Relaxed point defects in Sc4InN3 (P63/mmc)

Each is one defect in a periodic cell, named by the atoms that it adds and removes. Nearby atoms may have rearranged, and its site needn't be the most stable one. Unless it was free, the lattice is the bulk crystal's, which may come from another functional.

One interstitial H atom (HIn8N24Sc32), relaxed in r2SCAN with the lattice free:
65
Lattice="3.2256 5.5869 0 3.2256 -5.5869 0 0 0 -25.2521" pbc="T T T"
Sc 3.228 -3.728 -24.002
Sc 1.615 -0.933 -24.002
Sc 4.84 -0.934 -24.002
Sc 3.227 1.859 -24.002
N 3.227 -1.865 -22.605
N 1.615 0.928 -22.604
N 4.84 0.928 -22.605
N 3.227 3.722 -22.605
Sc 1.615 -2.796 -21.49
Sc 0.002 -0.003 -21.49
Sc 3.227 -0.003 -21.49
Sc 1.615 2.791 -21.49
In 3.227 -3.727 -18.954
In 1.615 -0.934 -18.954
In 4.84 -0.934 -18.954
In 3.227 1.86 -18.954
Sc 1.615 -2.796 -16.419
Sc 0.002 -0.003 -16.418
Sc 3.227 -0.003 -16.418
Sc 1.615 2.79 -16.418
N 3.228 -1.865 -15.303
N 1.615 0.928 -15.305
N 4.84 0.928 -15.303
N 3.227 3.722 -15.303
Sc 3.226 -3.727 -13.903
Sc 1.615 -0.935 -13.903
Sc 4.84 -0.934 -13.904
Sc 3.228 1.86 -13.903
N 1.615 -2.796 -12.663
N 0.004 -0.002 -12.66
N 3.225 -0.002 -12.66
N 1.615 2.789 -12.66
Sc 3.228 -1.864 -11.4
Sc 1.615 0.928 -11.404
Sc 4.84 0.927 -11.4
Sc 3.226 3.722 -11.4
N 3.219 -3.722 -10.013
N 1.615 -0.944 -10.013
N 4.84 -0.934 -10.02
N 3.236 1.865 -10.013
Sc 1.615 -2.796 -8.892
Sc 0.003 -0.002 -8.901
Sc 3.226 -0.002 -8.901
Sc 1.615 2.79 -8.901
H 1.615 0.928 -8.052
In 3.226 -1.866 -6.332
In 4.84 0.93 -6.332
In 3.229 3.721 -6.332
In 1.615 0.928 -6.105
Sc 1.615 -2.796 -3.766
Sc 4.84 -2.782 -3.751
Sc 3.24 -0.01 -3.751
Sc 6.441 -0.01 -3.751
N 3.226 -3.726 -2.651
N 1.615 -0.936 -2.651
N 3.229 1.86 -2.651
N 4.84 -0.934 -2.639
Sc 1.615 0.928 -1.254
Sc 3.225 -1.866 -1.248
Sc 4.84 0.931 -1.248
Sc 3.23 3.72 -1.248
N 1.615 -2.796 0.002
N 0.002 -0.002 0.001
N 3.227 -0.002 0.001
N 1.615 2.79 0.001
